Relaxed point defects in CaV2O6 (C2/m)

Each is one defect in a periodic cell, named by the atoms that it adds and removes. Nearby atoms may have rearranged, and its site needn't be the most stable one. Unless it was free, the lattice is the bulk crystal's, which may come from another functional.

One interstitial V atom (Ca8O48V17, charge +4, atomic moments summing to 1 μB), loosely relaxed in r2SCAN:
73
Lattice="-7.2383 1.7896 6.7114 -6.7992 -3.5792 -6.5285 4.6792 -8.9481 -0.061" pbc="T T T"
O -5.507 -5.345 -5.654
O -3.123 -5.341 -4.455
O -7.78 -3.453 -4.527
O -3.108 -8.973 -4.325
V -0.071 -10.755 -4.121
V -4.834 -8.878 -4.062
V -4.787 -5.328 -4.144
O -5.07 -10.743 -3.611
O -0.338 -8.985 -3.649
O -5.068 -7.134 -3.642
O -5.096 -3.562 -3.603
O -6.507 -5.341 -2.93
O -1.758 -7.208 -2.795
O -1.74 -10.698 -2.727
O -6.344 -8.95 -2.69
V -2.253 -8.962 -2.529
V -6.502 -10.84 -2.355
V -6.791 -7.084 -2.387
V -2.099 -5.403 -2.417
V -6.719 -3.607 -2.286
O -8.429 -7.227 -2.022
O -3.698 -5.337 -1.99
O -8.372 -3.571 -1.981
O -3.656 -1.795 -1.995
O -3.757 -8.928 -1.895
O -1.258 -5.359 -0.954
O -1.183 -1.764 -1.001
O -6.109 -6.903 -0.865
O -5.998 -3.678 -0.776
O -10.481 -5.328 -0.71
O -10.717 -2.031 -0.721
O -1.453 -8.943 -0.603
Ca 0.099 -7.14 -0.101
Ca -5.509 -8.893 -0.03
Ca 0.009 -3.56 -0.02
Ca -4.656 -1.849 0.008
Ca -9.309 -10.72 0.08
Ca -4.52 -5.451 0.139
Ca -9.34 -7.204 0.177
Ca -9.095 -3.53 0.265
O -8.326 -1.312 0.562
O -3.579 -7.623 0.677
V -2.591 -9.004 0.796
O 1.279 -8.96 0.888
O 1.315 -5.359 0.932
O -3.337 -3.515 0.914
O -7.936 -8.946 0.995
O -8.098 -5.47 1.091
O -1.23 -7.364 1.803
O -6.062 -1.513 1.828
O -5.656 -5.432 2.118
O -0.954 -3.618 2.064
O -5.67 -8.999 2.246
V -2.596 -3.575 2.414
V -2.582 0.026 2.41
V -7.274 -5.478 2.551
O -2.966 -5.395 2.743
V -2.457 -7.105 2.922
O -7.6 -3.586 2.871
O -7.63 -0.007 2.91
O -2.835 -1.764 2.958
V -7.122 -1.913 3.113
O -4.293 -7.146 3.715
O -4.265 -3.555 3.668
O -4.409 -0.051 3.739
O -8.908 -1.793 3.81
V -4.602 -5.314 4.161
V -4.252 -1.773 4.272
V -9.288 0.028 4.261
O -1.562 -7.093 4.408
O -6.243 -5.297 4.539
O -6.142 -1.896 4.533
O -3.829 -5.358 5.653

O in place of one Ca atom (Ca7O49V16, charge +2), loosely relaxed in r2SCAN:
72
Lattice="-7.2383 1.7896 6.7114 -6.7992 -3.5792 -6.5285 4.6792 -8.9481 -0.061" pbc="T T T"
O -5.382 -5.452 -5.66
O -7.772 -3.642 -4.57
O -3.139 -8.905 -4.547
O -3.097 -5.375 -4.432
V -0.077 -10.741 -4.183
V -4.745 -8.871 -4.109
V -4.765 -5.348 -4.146
O -5.074 -3.564 -3.665
O -4.966 -10.744 -3.556
O -0.372 -8.89 -3.648
O -5.05 -7.17 -3.583
O -1.751 -10.721 -2.887
O -1.768 -7.162 -2.875
O -6.502 -8.966 -2.763
O -6.406 -5.363 -2.814
V -6.442 -10.765 -2.501
V -2.064 -5.337 -2.361
V -2.017 -8.982 -2.337
V -6.7 -7.119 -2.309
V -6.669 -3.568 -2.328
O -3.659 -8.954 -1.997
O -8.344 -7.18 -1.95
O -8.334 -3.588 -2.009
O -3.73 -1.778 -2.033
O -3.666 -5.352 -1.915
O 1.311 -7.196 -1.758
O -1.23 -5.361 -0.896
O -1.353 -1.801 -0.947
O -1.266 -8.948 -0.84
O -5.95 -7.122 -0.805
O -10.65 -5.398 -0.768
O -5.951 -3.559 -0.812
O -10.622 -1.786 -0.844
Ca -0.021 -3.463 -0.01
Ca -4.732 -8.943 0.066
Ca -9.428 -7.226 0.084
Ca -0.093 -7.134 0.138
Ca -4.69 -5.341 0.103
Ca -9.45 -3.581 0.116
Ca -4.594 -1.748 0.098
O -3.303 -7.197 0.871
O 1.232 -8.883 0.991
O -7.998 -8.78 1.038
O -8.185 -5.413 0.971
O 1.232 -5.366 0.96
O -3.404 -3.575 0.984
O -8.133 -1.802 1.02
O -0.993 -3.567 2.084
O -5.718 -1.859 2.139
O -5.657 -8.932 2.172
O -1.004 -7.177 2.327
O -5.767 -5.343 2.268
V -2.701 -7.199 2.433
V -7.597 -5.38 2.522
V -2.612 -3.573 2.473
V -7.355 -1.808 2.506
V -2.513 -0.067 2.458
O -2.961 -5.394 2.864
O -7.639 -3.624 2.983
O -2.953 -1.8 2.967
O -7.6 -0.017 3.011
O -4.308 -7.166 3.681
V -4.807 -5.39 3.763
O -8.995 -1.81 3.826
O -4.234 -3.656 3.868
O -4.451 0.001 3.872
V -4.615 -1.828 4.264
V -9.332 -0.038 4.291
O -6.241 -1.88 4.63
O -1.839 -7.065 4.697
O -3.37 -5.879 5.696
O -2.366 -6.683 5.815

O in place of one Ca atom (Ca7O49V16, charge -2), loosely relaxed in r2SCAN:
72
Lattice="-7.2383 1.7896 6.7114 -6.7992 -3.5792 -6.5285 4.6792 -8.9481 -0.061" pbc="T T T"
O -5.12 -5.56 -5.642
O -3.16 -8.945 -4.501
O -2.998 -5.374 -4.31
V -0.107 -10.779 -4.152
O -7.831 -3.508 -4.246
V -4.789 -8.922 -4.103
V -4.681 -5.381 -4.065
O -0.431 -8.938 -3.702
O -5.034 -3.601 -3.696
O -5.101 -10.702 -3.636
O -5.015 -7.168 -3.532
O -1.742 -10.741 -2.872
O -6.435 -8.923 -2.776
O -1.725 -7.15 -2.786
O -6.403 -5.365 -2.81
V -1.99 -5.322 -2.365
V -6.734 -10.733 -2.332
V -1.982 -8.936 -2.342
V -6.701 -7.141 -2.301
V -6.732 -3.576 -2.292
O -3.797 -1.767 -2.098
O -8.345 -7.135 -1.952
O -3.614 -8.973 -1.938
O -3.607 -5.344 -1.903
O -8.285 -3.609 -1.699
O -1.447 -1.637 -1.041
O -1.189 -8.949 -0.853
O -1.148 -5.285 -0.889
O -5.803 -3.552 -0.872
O -5.965 -7.13 -0.779
O -10.61 -5.514 -0.817
O -10.693 -1.778 -0.739
Ca 0.11 -7.097 -0.068
Ca 0.085 -3.424 -0.023
Ca -4.561 -1.76 0.046
O -0.669 -1.263 -0.016
Ca -4.763 -8.965 0.077
Ca -9.341 -7.303 0.142
Ca -4.664 -5.352 0.081
Ca -9.653 -3.634 0.197
O 1.326 -8.887 0.836
O -3.454 -7.17 0.906
O 1.248 -5.282 0.921
O -3.338 -3.57 0.866
O -7.946 -8.9 1.03
O -8.228 -1.853 1.003
O -8.253 -5.374 1.053
O -1.021 -7.153 1.943
O -5.787 -5.374 2.03
O -5.759 -1.79 2.004
O -0.981 -3.575 2.063
O -5.631 -8.939 2.214
V -2.636 -7.175 2.393
V -2.624 -3.58 2.398
V -2.671 0.035 2.444
V -7.394 -5.377 2.512
V -7.374 -1.807 2.458
O -2.922 -5.354 2.862
O -2.945 -1.786 2.875
O -7.611 -0.002 2.906
O -7.605 -3.576 3.007
O -4.329 -7.118 3.645
O -4.325 -3.573 3.625
O -8.964 -1.775 3.833
O -4.247 -0.016 3.784
V -9.408 0.043 4.113
V -4.59 -5.371 4.185
V -4.551 -1.83 4.201
O -1.562 -7.177 4.444
O -6.249 -5.368 4.535
O -6.19 -1.767 4.571
O -3.921 -5.283 5.684

O in place of one Ca atom (Ca7O49V16, charge -4), loosely relaxed in r2SCAN:
72
Lattice="-7.2383 1.7896 6.7114 -6.7992 -3.5792 -6.5285 4.6792 -8.9481 -0.061" pbc="T T T"
O -5.301 -5.495 -5.615
O -3.225 -8.904 -4.538
O -3.041 -5.497 -4.365
V -0.185 -10.771 -4.208
O -7.83 -3.526 -4.225
V -4.838 -8.907 -4.098
V -4.736 -5.375 -4.066
O -0.434 -8.919 -3.758
O -4.963 -3.604 -3.688
O -5.053 -10.668 -3.499
O -5.064 -7.176 -3.526
O -1.747 -10.718 -2.916
O -1.636 -7.147 -2.77
O -6.487 -8.938 -2.741
O -6.363 -5.336 -2.74
V -2.012 -5.295 -2.47
V -6.697 -10.717 -2.254
V -1.894 -8.924 -2.322
V -6.754 -7.135 -2.308
V -6.671 -3.537 -2.272
O -3.762 -1.698 -2.146
O -3.527 -8.917 -1.905
O -8.384 -7.057 -1.888
O -3.616 -5.335 -1.947
O -8.223 -3.603 -1.666
O -1.404 -2.208 -1.239
O -1.142 -5.209 -0.989
O -5.712 -3.443 -0.875
O -1.081 -9.004 -0.849
O -5.96 -7.176 -0.789
O -10.615 -5.485 -0.753
O -10.688 -1.737 -0.646
Ca 0.006 -7.03 -0.141
Ca -4.735 -5.359 0.008
O -1.707 -1.526 -0.015
Ca -4.649 -8.914 0.09
Ca -0.081 -3.361 0.073
Ca -4.152 -1.726 0.108
Ca -9.32 -7.238 0.197
Ca -9.582 -3.619 0.192
O 1.274 -8.669 0.941
O -3.307 -3.748 0.934
O -8.156 -1.88 0.887
O -8.06 -8.941 0.987
O -3.453 -7.063 0.953
O -8.16 -5.341 1.007
O 1.144 -5.293 0.95
O -0.997 -7.11 1.931
O -5.696 -1.783 1.918
O -5.698 -5.423 2.044
O -5.679 -8.871 2.117
O -0.957 -3.558 2.216
V -2.588 -7.167 2.439
V -7.31 -1.826 2.352
V -7.315 -5.376 2.495
V -2.644 -3.609 2.477
V -2.672 0.079 2.502
O -3.023 -1.771 2.796
O -7.601 -0.029 2.773
O -7.525 -3.571 2.932
O -2.872 -5.359 3.013
O -9.021 -1.823 3.592
O -4.296 -3.571 3.688
O -4.233 -7.162 3.782
V -9.449 -0.004 3.893
O -4.182 -0.001 3.874
V -4.533 -1.817 4.247
V -4.522 -5.402 4.254
O -1.543 -7.272 4.431
O -6.199 -5.386 4.532
O -6.169 -1.751 4.573
O -3.905 -5.229 5.77

O in place of one Ca atom (Ca7O49V16, charge +3, atomic moments summing to 0.8 μB), loosely relaxed in r2SCAN:
72
Lattice="-7.2383 1.7896 6.7114 -6.7992 -3.5792 -6.5285 4.6792 -8.9481 -0.061" pbc="T T T"
O -5.329 -5.426 -5.639
O -7.782 -3.666 -4.581
O -3.127 -8.906 -4.539
O -3.075 -5.267 -4.383
V -0.105 -10.72 -4.175
V -4.733 -8.874 -4.108
V -4.781 -5.33 -4.098
O -5.099 -3.557 -3.65
O -4.958 -10.738 -3.554
O -0.372 -8.887 -3.638
O -5.034 -7.156 -3.589
O -1.759 -10.729 -2.879
O -1.77 -7.169 -2.867
O -6.498 -8.962 -2.772
O -6.393 -5.362 -2.806
V -6.436 -10.757 -2.503
V -2.079 -5.397 -2.356
V -2.022 -8.999 -2.326
V -6.695 -7.13 -2.299
V -6.671 -3.574 -2.302
O -3.764 -1.755 -2.055
O -3.664 -8.952 -1.996
O -8.341 -3.597 -2.014
O -8.338 -7.172 -1.942
O -3.683 -5.396 -1.915
O 1.317 -7.202 -1.755
O -1.367 -1.886 -1.016
O -1.231 -5.312 -0.908
O -1.272 -8.952 -0.832
O -5.945 -7.133 -0.799
O -10.696 -5.382 -0.752
O -5.964 -3.563 -0.786
O -10.634 -1.778 -0.843
Ca 0.032 -3.46 0.004
Ca -4.709 -8.949 0.07
Ca -9.469 -7.216 0.069
Ca -0.097 -7.128 0.136
Ca -4.69 -5.345 0.121
Ca -9.454 -3.569 0.108
Ca -4.58 -1.754 0.096
O -3.285 -7.189 0.867
O 1.23 -8.879 0.999
O -8.009 -8.76 1.045
O -8.194 -5.405 0.979
O 1.249 -5.367 0.958
O -3.395 -3.58 0.993
O -8.111 -1.821 1.007
O -0.982 -3.559 2.083
O -5.695 -1.866 2.117
O -5.672 -8.987 2.174
O -0.999 -7.189 2.326
O -5.771 -5.326 2.271
V -2.694 -7.204 2.431
V -7.588 -5.37 2.519
V -2.6 -3.58 2.477
V -7.322 -1.815 2.485
V -2.522 -0.074 2.47
O -2.95 -5.399 2.874
O -7.645 -3.618 3.001
O -2.959 -1.806 2.978
O -7.619 -0.035 2.986
O -4.324 -7.166 3.656
V -4.802 -5.378 3.769
O -9.07 -1.822 3.788
O -4.228 -3.657 3.891
O -4.428 0 3.862
V -9.376 -0.005 4.236
V -4.621 -1.817 4.261
O -6.263 -1.859 4.591
O -1.832 -7.107 4.678
O -3.341 -5.897 5.692
O -2.308 -6.656 5.794

O in place of one Ca atom (Ca7O49V16, charge +1, atomic moments summing to 0.9 μB), loosely relaxed in r2SCAN:
72
Lattice="-7.2383 1.7896 6.7114 -6.7992 -3.5792 -6.5285 4.6792 -8.9481 -0.061" pbc="T T T"
O -5.384 -5.436 -5.656
O -3.16 -8.939 -4.53
O -7.798 -3.585 -4.528
O -3.101 -5.379 -4.425
V -0.059 -10.755 -4.144
V -4.774 -8.89 -4.098
V -4.771 -5.352 -4.137
O -0.359 -8.892 -3.605
O -5.048 -7.166 -3.581
O -5.082 -3.577 -3.647
O -5.053 -10.738 -3.543
O -1.749 -10.725 -2.853
O -1.757 -7.164 -2.865
O -6.469 -8.956 -2.762
O -6.416 -5.366 -2.815
V -6.558 -10.759 -2.426
V -2.061 -5.341 -2.354
V -2.021 -8.981 -2.33
V -6.688 -7.128 -2.299
V -6.684 -3.577 -2.316
O -3.664 -8.962 -1.983
O -8.332 -7.162 -1.951
O -8.344 -3.586 -1.97
O -3.721 -1.781 -2.036
O -3.665 -5.357 -1.9
O 1.321 -7.194 -1.743
O -1.349 -1.798 -0.956
O -1.222 -5.345 -0.889
O -1.27 -8.939 -0.83
O -5.941 -7.12 -0.79
O -10.64 -5.43 -0.76
O -5.942 -3.577 -0.809
O -10.694 -1.78 -0.791
Ca -0.011 -3.452 -0.022
Ca -4.73 -8.949 0.077
Ca -9.425 -7.283 0.09
Ca -0.087 -7.126 0.124
Ca -4.682 -5.346 0.149
Ca -9.469 -3.605 0.127
Ca -4.611 -1.745 0.077
O -3.331 -7.208 0.867
O 1.222 -8.889 0.97
O -8.17 -5.433 0.996
O 1.213 -5.345 0.959
O -3.407 -3.536 0.961
O -8.143 -1.835 1.001
O -7.993 -8.777 1.095
O -0.998 -3.551 2.066
O -5.725 -1.86 2.12
O -5.649 -8.981 2.168
O -1.009 -7.201 2.249
O -5.745 -5.345 2.291
V -2.695 -7.207 2.422
V -7.552 -5.389 2.537
V -2.619 -3.563 2.454
V -7.363 -1.818 2.491
V -2.557 -0.026 2.463
O -2.959 -5.385 2.791
O -7.64 -3.628 3.001
O -2.955 -1.786 2.968
O -7.615 -0.038 2.978
O -4.331 -7.181 3.628
V -4.742 -5.426 3.83
O -8.992 -1.818 3.824
O -4.222 -3.655 3.851
O -4.437 0.004 3.891
V -4.593 -1.837 4.265
V -9.316 -0.037 4.282
O -1.781 -7.075 4.545
O -6.223 -1.888 4.624
O -3.329 -5.768 5.581
O -2.267 -6.572 5.722

O in place of one Ca atom (Ca7O49V16, charge -1, atomic moments summing to 0.8 μB), loosely relaxed in r2SCAN:
72
Lattice="-7.2383 1.7896 6.7114 -6.7992 -3.5792 -6.5285 4.6792 -8.9481 -0.061" pbc="T T T"
O -5.189 -5.457 -5.633
O -3.138 -8.942 -4.483
O -3.015 -5.366 -4.335
O -7.819 -3.553 -4.285
V -0.234 -10.774 -4.208
V -4.773 -8.925 -4.102
V -4.692 -5.365 -4.071
O -0.431 -8.963 -3.73
O -5.086 -10.713 -3.632
O -5.023 -7.156 -3.569
O -5.023 -3.572 -3.648
O -1.741 -10.738 -2.891
O -6.415 -8.925 -2.799
O -1.722 -7.147 -2.811
O -6.393 -5.365 -2.788
V -1.987 -8.92 -2.356
V -1.977 -5.323 -2.37
V -6.689 -10.726 -2.319
V -6.699 -7.155 -2.303
V -6.736 -3.589 -2.297
O -3.665 -1.729 -1.958
O -3.616 -8.963 -1.946
O -8.339 -7.152 -1.939
O -3.589 -5.343 -1.902
O -8.307 -3.599 -1.751
O -1.195 -2.03 -1.112
O -1.185 -8.939 -0.873
O -1.115 -5.28 -0.919
O -5.84 -3.535 -0.86
O -5.957 -7.164 -0.787
O -10.625 -5.478 -0.783
O -10.682 -1.748 -0.716
O -0.856 -1.064 -0.264
Ca 0.183 -7.113 -0.089
Ca -4.692 -8.953 0.084
Ca -9.369 -7.254 0.136
Ca -4.701 -5.355 0.054
Ca 0.129 -3.44 0.053
Ca -4.634 -1.769 0.112
Ca -9.607 -3.61 0.188
O 1.312 -8.929 0.869
O 1.285 -5.304 0.915
O -3.393 -3.591 0.92
O -8.068 -8.968 0.991
O -3.494 -7.125 0.966
O -8.215 -5.362 1.046
O -8.157 -1.854 0.984
O -1.018 -7.118 1.869
O -5.759 -5.401 2.044
O -1.008 -3.57 2.073
O -5.721 -1.789 2.087
O -5.704 -8.932 2.183
V -2.588 -7.154 2.405
V -2.648 -3.585 2.432
V -7.369 -5.367 2.511
V -7.355 -1.8 2.468
V -2.656 0.009 2.463
O -2.941 -5.372 2.942
O -2.945 -1.802 2.91
O -7.604 0.009 2.864
O -7.595 -3.571 3.002
O -4.333 -3.576 3.68
O -4.32 -7.184 3.794
O -8.99 -1.746 3.783
O -4.237 -0.01 3.808
V -9.481 0.061 3.924
V -4.595 -5.344 4.221
V -4.568 -1.808 4.233
O -1.531 -7.183 4.399
O -6.267 -5.385 4.498
O -6.198 -1.769 4.61
O -4.004 -5.252 5.748

O in place of one Ca atom (Ca7O49V16, charge -3, atomic moments summing to 1 μB), loosely relaxed in r2SCAN:
72
Lattice="-7.2383 1.7896 6.7114 -6.7992 -3.5792 -6.5285 4.6792 -8.9481 -0.061" pbc="T T T"
O -5.337 -5.48 -5.6
O -3.204 -8.899 -4.507
O -3.062 -5.465 -4.41
O -7.814 -3.526 -4.271
V -0.195 -10.77 -4.225
V -4.824 -8.911 -4.092
V -4.731 -5.375 -4.073
O -0.428 -8.925 -3.753
O -5.024 -3.611 -3.655
O -5.04 -10.666 -3.508
O -5.058 -7.168 -3.521
O -1.75 -10.714 -2.911
O -1.657 -7.138 -2.791
O -6.461 -8.927 -2.737
O -6.365 -5.358 -2.708
V -1.982 -5.293 -2.458
V -6.696 -10.727 -2.251
V -1.91 -8.918 -2.328
V -6.712 -7.147 -2.265
V -6.665 -3.534 -2.282
O -3.741 -1.735 -2.103
O -3.598 -5.331 -1.97
O -3.533 -8.909 -1.895
O -8.349 -7.086 -1.886
O -8.25 -3.595 -1.745
O -1.329 -2.113 -1.259
O -1.147 -5.212 -0.977
O -1.087 -8.988 -0.862
O -5.767 -3.438 -0.857
O -5.954 -7.19 -0.752
O -10.616 -5.48 -0.767
O -10.661 -1.741 -0.656
Ca 0.036 -7.04 -0.123
Ca -4.736 -5.34 -0.016
Ca -0.068 -3.352 0.047
O -1.731 -1.642 0.023
Ca -4.635 -8.94 0.115
Ca -4.192 -1.72 0.127
Ca -9.357 -7.258 0.184
Ca -9.544 -3.624 0.155
O -3.426 -7.044 0.925
O 1.184 -5.297 0.95
O -8.119 -1.885 0.89
O -8.065 -8.944 0.973
O 1.275 -8.684 0.96
O -8.173 -5.361 1.006
O -3.36 -3.744 0.963
O -1.004 -7.09 1.958
O -5.713 -5.416 2.02
O -5.681 -1.789 1.974
O -5.682 -8.884 2.125
O -0.984 -3.582 2.17
V -2.611 -7.15 2.413
V -7.307 -1.826 2.37
V -7.323 -5.387 2.484
V -2.638 -3.603 2.474
V -2.643 0.079 2.51
O -2.992 -1.771 2.82
O -7.589 -0.006 2.762
O -7.536 -3.582 2.935
O -2.869 -5.359 3.018
O -8.996 -1.83 3.588
O -4.251 -7.134 3.728
O -4.301 -3.572 3.694
V -9.453 0.017 3.9
O -4.204 0.003 3.865
V -4.548 -5.389 4.244
V -4.546 -1.815 4.24
O -1.526 -7.244 4.484
O -6.227 -5.385 4.512
O -6.177 -1.761 4.584
O -3.948 -5.25 5.768

O in place of one V atom (Ca8O49V15, charge +1), loosely relaxed in r2SCAN:
72
Lattice="-7.2383 1.7896 6.7114 -6.7992 -3.5792 -6.5285 4.6792 -8.9481 -0.061" pbc="T T T"
O -5.48 -5.315 -5.658
O -7.92 -3.631 -4.583
O -3.177 -8.879 -4.453
O -3.097 -5.553 -4.47
V -4.824 -9.006 -4.163
V -0.416 -10.876 -4.096
V -4.756 -5.411 -4.146
O -5.146 -7.194 -3.759
O -4.747 -3.571 -3.747
O -5.032 -10.781 -3.648
O -1.717 -10.462 -2.951
O -1.565 -7.289 -2.886
O -6.405 -8.983 -2.828
O -6.226 -5.469 -2.782
V -1.959 -5.386 -2.468
V -6.627 -10.759 -2.295
V -2.184 -8.869 -2.271
V -6.687 -7.171 -2.319
O -8.326 -7.075 -1.956
O -3.566 -5.484 -2.026
O -3.59 -1.873 -1.974
O -3.794 -8.857 -1.866
O -8.219 -3.819 -1.858
O -6.929 -3.754 -1.885
O -1.157 -5.34 -0.994
O -1.363 -8.957 -0.791
O -5.982 -7.217 -0.785
O -1.209 -1.931 -0.827
O -10.626 -5.346 -0.734
O -10.567 -1.818 -0.717
O -6.396 -3.695 -0.647
Ca -0.021 -7.189 -0.109
Ca -4.687 -5.424 -0.078
Ca 0.153 -3.62 0.033
Ca -4.755 -1.8 -0.01
Ca -9.395 -7.142 0.136
Ca -4.79 -8.916 0.208
Ca -9.341 -3.621 0.236
O 1.173 -8.967 0.77
O 1.29 -5.48 0.831
O -3.518 -3.612 0.897
O -3.477 -7.121 0.976
O -8.176 -1.757 1.008
O -8.325 -9.015 1.09
O -8.06 -5.471 1.08
O -1.052 -7.159 1.996
O -5.592 -5.201 2.006
O -1.088 -3.595 1.99
O -5.736 -1.756 2.058
O -6.009 -8.222 2.181
V -2.718 -0.028 2.321
V -2.652 -7.131 2.448
V -2.709 -3.575 2.38
V -7.169 -5.287 2.499
V -7.346 -1.74 2.48
O -6.924 -7.312 2.848
O -7.588 -3.57 2.919
O -2.989 -1.796 2.871
O -2.94 -5.362 2.971
O -7.683 0.01 2.974
O -4.258 -3.567 3.794
O -9.012 -1.805 3.758
O -4.231 -0.01 3.791
O -4.204 -7.169 3.93
V -4.506 -5.357 4.28
V -4.545 -1.785 4.266
V -9.197 -0.03 4.393
O -6.183 -5.361 4.515
O -1.471 -7.195 4.563
O -6.195 -1.775 4.589
O -3.861 -5.324 5.825
Ca -7.307 1.743 6.619

O in place of one V atom (Ca8O49V15, charge -1), loosely relaxed in r2SCAN:
72
Lattice="-7.2383 1.7896 6.7114 -6.7992 -3.5792 -6.5285 4.6792 -8.9481 -0.061" pbc="T T T"
O -5.471 -5.379 -5.638
O -3.124 -8.956 -4.562
O -7.945 -3.605 -4.605
O -3.126 -5.465 -4.363
V -0.092 -10.755 -4.16
V -4.756 -8.966 -4.172
V -4.806 -5.316 -4.077
O -4.905 -3.571 -3.769
O -5.075 -10.785 -3.713
O -0.353 -8.897 -3.673
O -5.054 -7.232 -3.684
O -1.563 -10.627 -2.776
O -6.396 -8.996 -2.836
O -1.713 -7.13 -2.815
O -6.268 -5.5 -2.792
V -2.008 -8.958 -2.361
V -2.033 -5.354 -2.384
V -6.656 -10.745 -2.34
V -6.631 -7.175 -2.323
O -3.671 -9.036 -2.042
O -8.289 -7.137 -2.007
O -3.577 -1.803 -1.956
O -3.638 -5.315 -1.899
O -8.256 -3.602 -1.809
O -6.972 -3.589 -1.842
O -1.191 -5.296 -0.915
O -1.131 -1.78 -0.927
O -1.342 -8.871 -0.799
O -5.934 -7.237 -0.774
O -10.577 -5.362 -0.77
O -10.578 -1.824 -0.763
O -6.43 -3.608 -0.611
Ca -4.842 -1.773 -0.073
Ca -0.034 -7.122 -0.045
Ca -4.798 -5.406 0.043
Ca 0.107 -3.569 -0.022
Ca -4.656 -8.961 0.067
Ca -9.308 -7.166 0.077
Ca -13.929 -1.788 0.198
Ca -9.471 -3.599 0.306
O 1.125 -8.987 0.764
O 1.275 -5.395 0.846
O -3.442 -7.121 0.906
O -3.595 -3.561 0.893
O -8.1 -8.91 1.043
O -8.142 -5.383 1.03
O -8.148 -1.806 1.005
O -1.124 -3.574 1.909
O -1.039 -7.139 2.026
O -5.723 -5.347 2.123
O -5.721 -1.806 2.06
O -5.688 -8.845 2.155
V -2.746 -0.017 2.302
V -2.669 -7.143 2.405
V -2.729 -3.571 2.35
V -7.355 -5.371 2.531
V -7.339 -1.795 2.493
O -2.951 -5.351 2.888
O -2.962 -1.791 2.892
O -7.599 0.011 2.944
O -7.615 -3.563 2.985
O -4.254 -7.146 3.762
O -4.268 -3.577 3.774
O -8.964 -1.768 3.809
O -4.26 -0.016 3.763
V -4.53 -1.794 4.243
V -4.528 -5.376 4.258
V -9.2 0.002 4.315
O -1.491 -7.17 4.565
O -6.172 -1.782 4.596
O -6.155 -5.356 4.657
O -3.737 -5.387 5.748

O in place of one V atom (Ca8O49V15, charge -3), loosely relaxed in r2SCAN:
72
Lattice="-7.2383 1.7896 6.7114 -6.7992 -3.5792 -6.5285 4.6792 -8.9481 -0.061" pbc="T T T"
O -5.495 -5.463 -5.721
O -3.09 -9.007 -4.64
O -7.866 -3.616 -4.635
O -3.115 -5.466 -4.445
V -0.116 -10.773 -4.197
V -4.707 -8.999 -4.198
V -4.804 -5.369 -4.178
O -4.906 -3.592 -3.925
O -5.059 -10.778 -3.706
O -0.24 -8.863 -3.652
O -4.983 -7.274 -3.723
O -1.559 -10.592 -2.926
O -1.725 -7.132 -2.894
O -6.272 -5.549 -2.934
O -6.353 -9.011 -2.833
V -1.957 -8.977 -2.412
V -6.616 -7.167 -2.402
V -2.044 -5.385 -2.407
V -6.605 -10.744 -2.293
O -3.623 -8.998 -2.071
O -8.284 -7.196 -2.078
O 1.054 -7.094 -2.026
O -3.642 -5.317 -1.907
O -8.466 -3.637 -1.908
O -3.619 -1.863 -1.882
O -7.043 -3.608 -1.812
O -1.258 -8.877 -0.854
O -1.183 -5.399 -0.944
O -1.157 -1.748 -0.907
O -5.939 -7.19 -0.833
O -10.585 -5.322 -0.719
O -10.557 -1.822 -0.71
O -6.618 -3.508 -0.403
Ca 0.036 -3.624 -0.057
Ca -4.712 -8.901 0.034
Ca -9.304 -7.155 -0.015
Ca 0.05 -7.198 0.031
Ca -5.024 -5.264 -0.045
Ca -4.935 -1.813 -0.002
Ca -13.86 -1.792 0.198
Ca -9.097 -3.565 0.258
O 1.278 -5.406 0.829
O -3.56 -7.081 0.939
O -3.621 -3.588 0.947
O -8.042 -8.847 0.967
O -8.057 -5.496 1.011
O -3.538 -0.096 1.008
O -8.14 -1.618 1.07
O -1.136 -3.618 1.881
O -1.122 -7.124 1.978
O -5.725 -1.775 2.134
O -5.67 -8.848 2.221
O -5.674 -5.285 2.161
V -2.736 -7.127 2.405
V -2.728 -3.586 2.39
V -7.318 -5.383 2.53
V -2.61 -0.041 2.45
V -7.347 -1.742 2.554
O -2.975 -5.361 2.943
O -7.666 -3.536 2.9
O -2.959 -1.836 2.937
O -7.605 0.057 3.032
O -4.322 -7.134 3.804
O -4.281 -0.011 3.808
O -4.258 -3.574 3.855
O -8.96 -1.765 3.869
V -4.555 -5.363 4.291
V -4.522 -1.766 4.298
V -9.258 0.009 4.347
O -1.45 -7.135 4.579
O -6.179 -1.793 4.629
O -3.763 -5.417 5.787
